Relaxed surfaces of La3Ir3O11 (Pn-3)

Miller indices refer to the conventional cell with roughly a = 9.5 Å. A slab's termination, or an adsorbate's site, needn't be the most stable one. Unless it was free, the lattice is the bulk crystal's, which may come from another functional.

A (110) slab with C added as an adsorbate (1 C, 24 Ir, 24 La and 88 O atoms), relaxed in RPBE with the first 98 atoms held:
137
Lattice="9.6548 0 0 0 13.654 0 0 0 29.3154" pbc="T T F"
La 5.756 0.288 6.873
La 3.9 7.116 6.873
O 8.018 0.303 6.971
O 3.886 2.244 6.979
O 1.637 7.131 6.972
O 5.769 9.071 6.979
O 1.056 2.923 7.741
O 8.599 9.75 7.741
Ir 2.412 1.583 8.058
Ir 7.243 8.41 8.058
O 7.286 4.22 8.301
La 0.981 5.353 8.326
O 2.369 11.047 8.301
La 8.674 12.18 8.327
O 3.454 5.438 8.355
O 6.202 12.264 8.355
O 3.651 0.067 8.543
O 6.004 6.894 8.543
O 6.185 1.513 8.632
O 3.47 8.34 8.632
O 1.139 0.175 8.691
La 8.543 2.091 8.742
La 4.963 3.539 8.701
O 8.516 7.002 8.691
La 1.112 8.918 8.742
La 4.692 10.366 8.701
Ir 7.241 5.754 9.647
Ir 2.414 12.581 9.647
O 8.257 0 10.011
O 1.398 6.827 10.011
La 5.942 0 10.412
La 3.713 6.827 10.412
O 5.657 4.844 10.579
O 8.826 4.822 10.558
O 0.829 11.649 10.558
O 3.998 11.671 10.579
O 0.406 2.304 10.857
Ir 2.414 2.341 10.915
O 4.421 2.282 10.878
O 5.233 9.109 10.878
O 9.249 9.131 10.857
Ir 7.241 9.168 10.915
O 2.429 0.299 11.115
O 7.241 2.494 11.068
O 2.414 4.333 11.068
O 7.226 7.126 11.115
O 2.414 9.321 11.068
O 7.241 11.16 11.068
La 0 0 11.988
Ir 5.724 3.414 11.988
Ir 8.758 3.414 11.988
La 0 6.827 11.988
Ir 0.897 10.241 11.988
Ir 3.931 10.241 11.988
O 2.414 2.494 12.908
O 7.241 4.333 12.908
O 2.429 6.528 12.861
O 7.241 9.321 12.908
O 2.414 11.16 12.908
O 7.226 13.355 12.861
O 0.406 4.523 13.119
Ir 2.414 4.486 13.061
O 4.421 4.545 13.098
Ir 7.241 11.313 13.061
O 5.233 11.372 13.098
O 9.249 11.35 13.119
O 5.657 1.983 13.397
O 8.826 2.005 13.418
O 0.829 8.832 13.418
O 3.998 8.81 13.397
La 3.713 0 13.564
La 5.942 6.827 13.564
O 1.398 0 13.965
O 8.257 6.827 13.965
Ir 7.241 1.073 14.329
Ir 2.414 7.9 14.329
O 2.399 4.287 15.102
O 7.256 11.114 15.102
O 5.94 0 15.402
O 8.542 0 15.402
O 3.429 1.436 15.402
La 1.114 1.838 15.402
La 4.827 3.414 15.402
La 8.541 4.989 15.402
O 6.225 5.391 15.402
O 1.113 6.827 15.402
O 3.714 6.827 15.402
O 6.225 8.263 15.402
La 8.541 8.665 15.402
La 4.827 10.241 15.402
La 1.114 11.816 15.402
O 3.429 12.218 15.402
O 7.256 2.54 15.701
O 2.399 9.367 15.701
Ir 2.414 5.754 16.474
Ir 7.241 12.581 16.474
O 1.398 0 16.838
O 8.257 6.827 16.838
La 3.908 0.024 17.211
O 4.049 4.897 17.349
La 5.826 6.794 17.314
O 0.713 4.922 17.351
O 5.679 11.685 17.356
O 8.844 11.707 17.391
O 9.241 2.311 17.648
O 2.334 2.772 17.603
O 0.416 9.248 17.581
O 5.172 2.207 17.721
Ir 7.198 2.247 17.725
Ir 2.428 9.105 17.731
O 7.123 4.216 17.82
O 4.481 9.118 17.754
O 7.295 0.266 17.92
O 2.295 7.131 17.857
O 2.586 11.121 17.93
O 7.308 9.404 18.018
La 9.562 0.013 18.687
Ir 0.883 3.52 18.734
Ir 3.804 3.346 18.845
Ir 5.771 10.377 18.825
La 9.389 6.846 18.866
Ir 8.858 10.272 18.913
O 7.116 6.352 19.49
O 2.347 4.415 19.645
C 2.844 1.679 19.728
O 7.395 2.383 19.67
Ir 7.121 4.39 19.739
O 2.375 9.23 19.698
O 7.354 11.21 19.697
O 3.321 0.509 19.762
O 9.087 4.487 19.797
O 1.534 1.842 19.924
O 5.258 4.103 19.892
Ir 2.533 11.103 19.88
O 0.593 11.56 19.85
O 4.432 11.193 19.995
O 9.164 8.921 20.12

A (110) slab (24 Ir, 24 La and 88 O atoms), relaxed in RPBE with the first 98 atoms held:
136
Lattice="9.6548 0 0 0 13.654 0 0 0 29.3154" pbc="T T F"
La 5.756 0.288 6.873
La 3.9 7.116 6.873
O 8.018 0.303 6.971
O 3.886 2.244 6.979
O 1.637 7.131 6.972
O 5.769 9.071 6.979
O 1.056 2.923 7.741
O 8.599 9.75 7.741
Ir 2.412 1.583 8.058
Ir 7.243 8.41 8.058
O 7.286 4.22 8.301
La 0.981 5.353 8.326
O 2.369 11.047 8.301
La 8.674 12.18 8.327
O 3.454 5.438 8.355
O 6.202 12.264 8.355
O 3.651 0.067 8.543
O 6.004 6.894 8.543
O 6.185 1.513 8.632
O 3.47 8.34 8.632
O 1.139 0.175 8.691
La 8.543 2.091 8.742
La 4.963 3.539 8.701
O 8.516 7.002 8.691
La 1.112 8.918 8.742
La 4.692 10.366 8.701
Ir 7.241 5.754 9.647
Ir 2.414 12.581 9.647
O 8.257 0 10.011
O 1.398 6.827 10.011
La 5.942 0 10.412
La 3.713 6.827 10.412
O 5.657 4.844 10.579
O 8.826 4.822 10.558
O 0.829 11.649 10.558
O 3.998 11.671 10.579
O 0.406 2.304 10.857
Ir 2.414 2.341 10.915
O 4.421 2.282 10.878
O 5.233 9.109 10.878
O 9.249 9.131 10.857
Ir 7.241 9.168 10.915
O 2.429 0.299 11.115
O 7.241 2.494 11.068
O 2.414 4.333 11.068
O 7.226 7.126 11.115
O 2.414 9.321 11.068
O 7.241 11.16 11.068
La 0 0 11.988
Ir 5.724 3.414 11.988
Ir 8.758 3.414 11.988
La 0 6.827 11.988
Ir 0.897 10.241 11.988
Ir 3.931 10.241 11.988
O 2.414 2.494 12.908
O 7.241 4.333 12.908
O 2.429 6.528 12.861
O 7.241 9.321 12.908
O 2.414 11.16 12.908
O 7.226 13.355 12.861
O 0.406 4.523 13.119
Ir 2.414 4.486 13.061
O 4.421 4.545 13.098
Ir 7.241 11.313 13.061
O 5.233 11.372 13.098
O 9.249 11.35 13.119
O 5.657 1.983 13.397
O 8.826 2.005 13.418
O 0.829 8.832 13.418
O 3.998 8.81 13.397
La 3.713 0 13.564
La 5.942 6.827 13.564
O 1.398 0 13.965
O 8.257 6.827 13.965
Ir 7.241 1.073 14.329
Ir 2.414 7.9 14.329
O 2.399 4.287 15.102
O 7.256 11.114 15.102
O 5.94 0 15.402
O 8.542 0 15.402
O 3.429 1.436 15.402
La 1.114 1.838 15.402
La 4.827 3.414 15.402
La 8.541 4.989 15.402
O 6.225 5.391 15.402
O 1.113 6.827 15.402
O 3.714 6.827 15.402
O 6.225 8.263 15.402
La 8.541 8.665 15.402
La 4.827 10.241 15.402
La 1.114 11.816 15.402
O 3.429 12.218 15.402
O 7.256 2.54 15.701
O 2.399 9.367 15.701
Ir 2.414 5.754 16.474
Ir 7.241 12.581 16.474
O 1.398 0 16.838
O 8.257 6.827 16.838
La 3.744 0.032 17.326
La 5.912 6.858 17.326
O 0.844 4.84 17.381
O 3.982 4.876 17.354
O 5.672 11.703 17.353
O 8.813 11.666 17.379
O 9.238 2.383 17.578
O 0.415 9.206 17.58
Ir 7.225 2.26 17.729
Ir 2.43 9.086 17.729
O 5.188 2.279 17.756
O 7.105 4.236 17.805
O 4.466 9.104 17.758
O 2.547 11.061 17.804
O 7.334 0.288 17.903
O 2.389 2.552 17.918
O 2.322 7.115 17.902
O 7.265 9.383 17.911
La 0.13 0.014 18.841
Ir 3.913 3.525 18.797
La 9.522 6.842 18.841
Ir 5.739 10.35 18.795
Ir 0.843 3.403 18.869
Ir 8.807 10.229 18.866
O 7.197 6.413 19.48
O 2.456 13.239 19.48
O 7.334 2.511 19.671
O 2.354 4.303 19.694
Ir 7.138 4.481 19.723
O 2.31 9.339 19.67
O 7.298 11.132 19.69
Ir 2.514 11.308 19.722
O 9.152 4.585 19.782
O 0.5 11.411 19.781
O 5.264 4.347 19.926
O 4.387 11.169 19.925
O 0.628 2.026 20.063
O 9.015 8.854 20.062

A (110) slab with H added as an adsorbate (1 H, 24 Ir, 24 La and 88 O atoms, net moment 0.6 μB), relaxed in RPBE with the first 98 atoms held:
137
Lattice="9.6548 0 0 0 13.654 0 0 0 29.3154" pbc="T T F"
La 5.756 0.288 6.873
La 3.9 7.116 6.873
O 8.018 0.303 6.971
O 3.886 2.244 6.979
O 1.637 7.131 6.972
O 5.769 9.071 6.979
O 1.056 2.923 7.741
O 8.599 9.75 7.741
Ir 2.412 1.583 8.058
Ir 7.243 8.41 8.058
O 7.286 4.22 8.301
La 0.981 5.353 8.326
O 2.369 11.047 8.301
La 8.674 12.18 8.327
O 3.454 5.438 8.355
O 6.202 12.264 8.355
O 3.651 0.067 8.543
O 6.004 6.894 8.543
O 6.185 1.513 8.632
O 3.47 8.34 8.632
O 1.139 0.175 8.691
La 8.543 2.091 8.742
La 4.963 3.539 8.701
O 8.516 7.002 8.691
La 1.112 8.918 8.742
La 4.692 10.366 8.701
Ir 7.241 5.754 9.647
Ir 2.414 12.581 9.647
O 8.257 0 10.011
O 1.398 6.827 10.011
La 5.942 0 10.412
La 3.713 6.827 10.412
O 5.657 4.844 10.579
O 8.826 4.822 10.558
O 0.829 11.649 10.558
O 3.998 11.671 10.579
O 0.406 2.304 10.857
Ir 2.414 2.341 10.915
O 4.421 2.282 10.878
O 5.233 9.109 10.878
O 9.249 9.131 10.857
Ir 7.241 9.168 10.915
O 2.429 0.299 11.115
O 7.241 2.494 11.068
O 2.414 4.333 11.068
O 7.226 7.126 11.115
O 2.414 9.321 11.068
O 7.241 11.16 11.068
La 0 0 11.988
Ir 5.724 3.414 11.988
Ir 8.758 3.414 11.988
La 0 6.827 11.988
Ir 0.897 10.241 11.988
Ir 3.931 10.241 11.988
O 2.414 2.494 12.908
O 7.241 4.333 12.908
O 2.429 6.528 12.861
O 7.241 9.321 12.908
O 2.414 11.16 12.908
O 7.226 13.355 12.861
O 0.406 4.523 13.119
Ir 2.414 4.486 13.061
O 4.421 4.545 13.098
Ir 7.241 11.313 13.061
O 5.233 11.372 13.098
O 9.249 11.35 13.119
O 5.657 1.983 13.397
O 8.826 2.005 13.418
O 0.829 8.832 13.418
O 3.998 8.81 13.397
La 3.713 0 13.564
La 5.942 6.827 13.564
O 1.398 0 13.965
O 8.257 6.827 13.965
Ir 7.241 1.073 14.329
Ir 2.414 7.9 14.329
O 2.399 4.287 15.102
O 7.256 11.114 15.102
O 5.94 0 15.402
O 8.542 0 15.402
O 3.429 1.436 15.402
La 1.114 1.838 15.402
La 4.827 3.414 15.402
La 8.541 4.989 15.402
O 6.225 5.391 15.402
O 1.113 6.827 15.402
O 3.714 6.827 15.402
O 6.225 8.263 15.402
La 8.541 8.665 15.402
La 4.827 10.241 15.402
La 1.114 11.816 15.402
O 3.429 12.218 15.402
O 7.256 2.54 15.701
O 2.399 9.367 15.701
Ir 2.414 5.754 16.474
Ir 7.241 12.581 16.474
O 1.398 0 16.838
O 8.257 6.827 16.838
La 3.75 0.034 17.326
La 5.863 6.862 17.261
O 0.838 4.847 17.384
O 3.986 4.874 17.352
O 5.671 11.71 17.352
O 8.812 11.671 17.389
O 9.246 2.39 17.576
O 0.42 9.195 17.576
O 5.193 2.287 17.74
Ir 7.235 2.273 17.727
Ir 2.443 9.098 17.727
O 4.469 9.105 17.747
O 2.549 11.073 17.803
O 7.338 0.295 17.888
O 7.102 4.269 17.864
O 2.345 7.115 17.912
O 7.256 9.39 17.891
O 2.397 2.562 17.954
La 0.132 0.007 18.837
Ir 3.914 3.539 18.802
La 9.652 6.856 18.777
Ir 5.738 10.352 18.794
Ir 0.838 3.408 18.89
Ir 8.804 10.213 18.857
O 2.442 13.242 19.487
O 7.105 6.462 19.596
O 7.301 2.43 19.693
O 2.335 4.346 19.684
O 2.311 9.324 19.669
O 7.292 11.091 19.72
Ir 2.507 11.306 19.722
Ir 7.165 4.35 19.8
O 9.142 4.629 19.817
O 0.497 11.38 19.781
O 4.38 11.155 19.929
O 5.256 4.347 19.96
O 8.97 8.784 20.024
O 0.57 2.041 20.081
H 6.938 6.939 20.425

A (110) slab with H added as an adsorbate (1 H, 24 Ir, 24 La and 88 O atoms, net moment 0.2 μB), relaxed in RPBE with the first 98 atoms held:
137
Lattice="9.6548 0 0 0 13.654 0 0 0 29.3154" pbc="T T F"
La 5.756 0.288 6.873
La 3.9 7.116 6.873
O 8.018 0.303 6.971
O 3.886 2.244 6.979
O 1.637 7.131 6.972
O 5.769 9.071 6.979
O 1.056 2.923 7.741
O 8.599 9.75 7.741
Ir 2.412 1.583 8.058
Ir 7.243 8.41 8.058
O 7.286 4.22 8.301
La 0.981 5.353 8.326
O 2.369 11.047 8.301
La 8.674 12.18 8.327
O 3.454 5.438 8.355
O 6.202 12.264 8.355
O 3.651 0.067 8.543
O 6.004 6.894 8.543
O 6.185 1.513 8.632
O 3.47 8.34 8.632
O 1.139 0.175 8.691
La 8.543 2.091 8.742
La 4.963 3.539 8.701
O 8.516 7.002 8.691
La 1.112 8.918 8.742
La 4.692 10.366 8.701
Ir 7.241 5.754 9.647
Ir 2.414 12.581 9.647
O 8.257 0 10.011
O 1.398 6.827 10.011
La 5.942 0 10.412
La 3.713 6.827 10.412
O 5.657 4.844 10.579
O 8.826 4.822 10.558
O 0.829 11.649 10.558
O 3.998 11.671 10.579
O 0.406 2.304 10.857
Ir 2.414 2.341 10.915
O 4.421 2.282 10.878
O 5.233 9.109 10.878
O 9.249 9.131 10.857
Ir 7.241 9.168 10.915
O 2.429 0.299 11.115
O 7.241 2.494 11.068
O 2.414 4.333 11.068
O 7.226 7.126 11.115
O 2.414 9.321 11.068
O 7.241 11.16 11.068
La 0 0 11.988
Ir 5.724 3.414 11.988
Ir 8.758 3.414 11.988
La 0 6.827 11.988
Ir 0.897 10.241 11.988
Ir 3.931 10.241 11.988
O 2.414 2.494 12.908
O 7.241 4.333 12.908
O 2.429 6.528 12.861
O 7.241 9.321 12.908
O 2.414 11.16 12.908
O 7.226 13.355 12.861
O 0.406 4.523 13.119
Ir 2.414 4.486 13.061
O 4.421 4.545 13.098
Ir 7.241 11.313 13.061
O 5.233 11.372 13.098
O 9.249 11.35 13.119
O 5.657 1.983 13.397
O 8.826 2.005 13.418
O 0.829 8.832 13.418
O 3.998 8.81 13.397
La 3.713 0 13.564
La 5.942 6.827 13.564
O 1.398 0 13.965
O 8.257 6.827 13.965
Ir 7.241 1.073 14.329
Ir 2.414 7.9 14.329
O 2.399 4.287 15.102
O 7.256 11.114 15.102
O 5.94 0 15.402
O 8.542 0 15.402
O 3.429 1.436 15.402
La 1.114 1.838 15.402
La 4.827 3.414 15.402
La 8.541 4.989 15.402
O 6.225 5.391 15.402
O 1.113 6.827 15.402
O 3.714 6.827 15.402
O 6.225 8.263 15.402
La 8.541 8.665 15.402
La 4.827 10.241 15.402
La 1.114 11.816 15.402
O 3.429 12.218 15.402
O 7.256 2.54 15.701
O 2.399 9.367 15.701
Ir 2.414 5.754 16.474
Ir 7.241 12.581 16.474
O 1.398 0 16.838
O 8.257 6.827 16.838
La 3.753 0.029 17.321
La 5.905 6.853 17.333
O 0.836 4.841 17.379
O 3.984 4.873 17.353
O 5.676 11.687 17.358
O 8.829 11.678 17.357
O 9.242 2.367 17.588
O 0.423 9.21 17.618
Ir 7.223 2.251 17.732
Ir 2.445 9.09 17.739
O 5.19 2.271 17.758
O 7.113 4.226 17.805
O 4.481 9.099 17.769
O 2.558 11.065 17.806
O 7.332 0.278 17.905
O 2.385 2.555 17.909
O 2.321 7.117 17.896
O 7.276 9.288 18.024
La 0.156 0.051 18.842
Ir 3.912 3.519 18.794
La 9.494 6.816 18.827
Ir 5.767 10.328 18.808
Ir 8.843 10.288 18.809
Ir 0.848 3.405 18.869
O 7.197 6.402 19.484
O 2.478 13.276 19.488
O 7.348 2.493 19.675
O 2.357 4.312 19.687
Ir 7.137 4.465 19.724
O 2.322 9.355 19.695
Ir 2.539 11.346 19.728
O 9.149 4.58 19.788
O 7.299 11.025 19.757
O 0.537 11.412 19.753
O 5.266 4.331 19.93
O 4.408 11.177 19.873
O 0.645 2.036 20.077
O 9.109 8.837 20.239
H 0.264 9.126 20.703

A (110) slab with OH added as an adsorbate (1 H, 24 Ir, 24 La and 89 O atoms, net moment 0.3 μB), relaxed in RPBE with the first 98 atoms held:
138
Lattice="9.6548 0 0 0 13.654 0 0 0 29.3154" pbc="T T F"
La 5.756 0.288 6.873
La 3.9 7.116 6.873
O 8.018 0.303 6.971
O 3.886 2.244 6.979
O 1.637 7.131 6.972
O 5.769 9.071 6.979
O 1.056 2.923 7.741
O 8.599 9.75 7.741
Ir 2.412 1.583 8.058
Ir 7.243 8.41 8.058
O 7.286 4.22 8.301
La 0.981 5.353 8.326
O 2.369 11.047 8.301
La 8.674 12.18 8.327
O 3.454 5.438 8.355
O 6.202 12.264 8.355
O 3.651 0.067 8.543
O 6.004 6.894 8.543
O 6.185 1.513 8.632
O 3.47 8.34 8.632
O 1.139 0.175 8.691
La 8.543 2.091 8.742
La 4.963 3.539 8.701
O 8.516 7.002 8.691
La 1.112 8.918 8.742
La 4.692 10.366 8.701
Ir 7.241 5.754 9.647
Ir 2.414 12.581 9.647
O 8.257 0 10.011
O 1.398 6.827 10.011
La 5.942 0 10.412
La 3.713 6.827 10.412
O 5.657 4.844 10.579
O 8.826 4.822 10.558
O 0.829 11.649 10.558
O 3.998 11.671 10.579
O 0.406 2.304 10.857
Ir 2.414 2.341 10.915
O 4.421 2.282 10.878
O 5.233 9.109 10.878
O 9.249 9.131 10.857
Ir 7.241 9.168 10.915
O 2.429 0.299 11.115
O 7.241 2.494 11.068
O 2.414 4.333 11.068
O 7.226 7.126 11.115
O 2.414 9.321 11.068
O 7.241 11.16 11.068
La 0 0 11.988
Ir 5.724 3.414 11.988
Ir 8.758 3.414 11.988
La 0 6.827 11.988
Ir 0.897 10.241 11.988
Ir 3.931 10.241 11.988
O 2.414 2.494 12.908
O 7.241 4.333 12.908
O 2.429 6.528 12.861
O 7.241 9.321 12.908
O 2.414 11.16 12.908
O 7.226 13.355 12.861
O 0.406 4.523 13.119
Ir 2.414 4.486 13.061
O 4.421 4.545 13.098
Ir 7.241 11.313 13.061
O 5.233 11.372 13.098
O 9.249 11.35 13.119
O 5.657 1.983 13.397
O 8.826 2.005 13.418
O 0.829 8.832 13.418
O 3.998 8.81 13.397
La 3.713 0 13.564
La 5.942 6.827 13.564
O 1.398 0 13.965
O 8.257 6.827 13.965
Ir 7.241 1.073 14.329
Ir 2.414 7.9 14.329
O 2.399 4.287 15.102
O 7.256 11.114 15.102
O 5.94 0 15.402
O 8.542 0 15.402
O 3.429 1.436 15.402
La 1.114 1.838 15.402
La 4.827 3.414 15.402
La 8.541 4.989 15.402
O 6.225 5.391 15.402
O 1.113 6.827 15.402
O 3.714 6.827 15.402
O 6.225 8.263 15.402
La 8.541 8.665 15.402
La 4.827 10.241 15.402
La 1.114 11.816 15.402
O 3.429 12.218 15.402
O 7.256 2.54 15.701
O 2.399 9.367 15.701
Ir 2.414 5.754 16.474
Ir 7.241 12.581 16.474
O 1.398 0 16.838
O 8.257 6.827 16.838
La 3.766 -0.001 17.28
La 5.905 6.859 17.328
O 5.673 11.681 17.332
O 0.844 4.843 17.387
O 3.983 4.878 17.356
O 8.81 11.663 17.384
O 9.237 2.38 17.57
O 0.38 9.207 17.576
Ir 7.219 2.262 17.727
Ir 2.403 9.125 17.71
O 4.449 9.12 17.745
O 5.19 2.27 17.753
O 7.103 4.239 17.803
O 2.517 11.074 17.843
O 7.325 0.284 17.908
O 2.398 2.554 17.895
O 2.318 7.139 17.875
O 7.216 9.373 17.971
La 0.056 -0.001 18.809
Ir 3.919 3.516 18.79
La 9.51 6.832 18.837
Ir 5.696 10.371 18.813
Ir 0.853 3.386 18.858
Ir 8.782 10.237 18.874
O 7.209 6.406 19.481
O 2.504 13.102 19.482
O 2.329 9.407 19.602
O 7.354 2.495 19.667
O 2.361 4.28 19.696
Ir 7.147 4.47 19.722
O 7.286 11.153 19.679
O 9.157 4.556 19.78
O 0.416 11.467 19.846
O 5.275 4.323 19.924
Ir 2.466 11.295 19.907
O 0.676 1.974 20.025
O 4.444 11.146 20.004
O 9.053 8.868 20.07
O 2.402 11.104 21.815
H 1.455 11.091 22.067

A (110) slab with OH added as an adsorbate (1 H, 24 Ir, 24 La and 89 O atoms, net moment 0.3 μB), relaxed in RPBE with the first 108 atoms held:
138
Lattice="9.6548 0 0 0 13.654 0 0 0 29.3154" pbc="T T F"
O 0.646 2.024 6.761
O 9.009 8.851 6.761
O 5.274 4.326 6.894
O 4.381 11.154 6.894
O 9.164 4.577 7.036
O 0.491 11.404 7.036
O 2.367 4.292 7.131
Ir 7.147 4.482 7.096
O 7.288 11.119 7.131
Ir 2.508 11.309 7.096
O 7.354 2.511 7.151
O 2.301 9.338 7.151
O 7.217 6.402 7.327
O 2.438 13.229 7.327
La 0.124 0.015 7.963
Ir 0.853 3.401 7.958
Ir 3.925 3.515 8.03
La 9.531 6.842 7.963
Ir 8.802 10.228 7.957
Ir 5.73 10.342 8.03
O 7.338 0.286 8.914
O 2.389 2.561 8.918
O 2.317 7.113 8.914
O 7.266 9.388 8.918
O 7.112 4.236 9.017
O 2.543 11.063 9.017
O 5.195 2.281 9.07
Ir 7.226 2.257 9.089
Ir 2.429 9.084 9.089
O 4.46 9.108 9.07
O 9.243 2.378 9.242
O 0.412 9.205 9.242
O 0.84 4.842 9.438
O 8.815 11.669 9.438
O 3.983 4.871 9.47
O 5.672 11.698 9.47
La 3.713 0 9.576
La 5.942 6.827 9.576
O 1.398 0 9.977
O 8.257 6.827 9.977
Ir 2.414 5.754 10.341
Ir 7.241 12.581 10.341
O 7.256 2.54 11.115
O 2.399 9.367 11.115
O 5.94 0 11.414
O 8.542 0 11.414
O 3.429 1.436 11.414
La 1.114 1.838 11.414
La 4.827 3.414 11.414
La 8.541 4.989 11.414
O 6.225 5.391 11.414
O 1.113 6.827 11.414
O 3.714 6.827 11.414
O 6.225 8.263 11.414
La 8.541 8.665 11.414
La 4.827 10.241 11.414
La 1.114 11.816 11.414
O 3.429 12.218 11.414
O 2.399 4.287 11.713
O 7.256 11.114 11.713
Ir 7.241 1.073 12.487
Ir 2.414 7.9 12.487
O 1.398 0 12.85
O 8.257 6.827 12.85
La 3.713 0 13.252
La 5.942 6.827 13.252
O 5.657 1.983 13.418
O 8.826 2.005 13.397
O 0.829 8.832 13.397
O 3.998 8.81 13.418
O 0.406 4.523 13.696
O 4.421 4.545 13.718
O 5.233 11.372 13.718
O 9.249 11.35 13.696
Ir 2.414 4.486 13.755
Ir 7.241 11.313 13.755
O 2.414 2.494 13.908
O 7.241 4.333 13.908
O 7.241 9.321 13.908
O 2.414 11.16 13.908
O 2.429 6.528 13.954
O 7.226 13.355 13.954
La 0 0 14.827
Ir 5.724 3.414 14.827
Ir 8.758 3.414 14.827
La 0 6.827 14.827
Ir 0.897 10.241 14.827
Ir 3.931 10.241 14.827
O 2.429 0.299 15.701
O 7.241 2.494 15.747
O 2.414 4.333 15.747
O 7.226 7.126 15.701
O 2.414 9.321 15.747
O 7.241 11.16 15.747
Ir 2.414 2.341 15.9
O 4.421 2.282 15.937
O 5.233 9.109 15.937
Ir 7.241 9.168 15.9
O 0.406 2.304 15.958
O 9.249 9.131 15.958
O 5.657 4.844 16.236
O 3.998 11.671 16.236
O 8.826 4.822 16.258
O 0.829 11.649 16.258
La 5.942 0 16.403
La 3.713 6.827 16.403
O 8.257 0 16.804
O 1.398 6.827 16.804
Ir 7.279 5.755 17.164
Ir 2.402 12.562 17.174
La 8.524 2.076 18.079
La 1.164 8.854 18.123
La 4.675 10.309 18.094
O 3.658 0.025 18.213
O 1.205 0.159 18.164
O 6.176 1.544 18.224
O 6.037 6.887 18.192
O 8.478 7.01 18.17
O 3.493 8.312 18.205
O 3.394 5.411 18.34
La 5.081 3.713 18.388
O 6.211 12.225 18.447
O 7.457 4.236 18.518
La 0.977 5.31 18.459
O 2.367 11.032 18.506
La 8.666 12.143 18.459
Ir 7.287 8.45 18.747
Ir 2.393 1.59 18.768
O 1.017 2.87 19.047
O 8.664 9.741 19.045
O 8.025 0.248 19.833
O 3.823 2.078 19.844
O 1.61 7.038 19.825
O 5.855 8.998 19.831
La 5.772 0.24 19.935
La 3.928 6.948 20.005
O 5.171 4.952 20.593
H 6.115 5.045 20.799
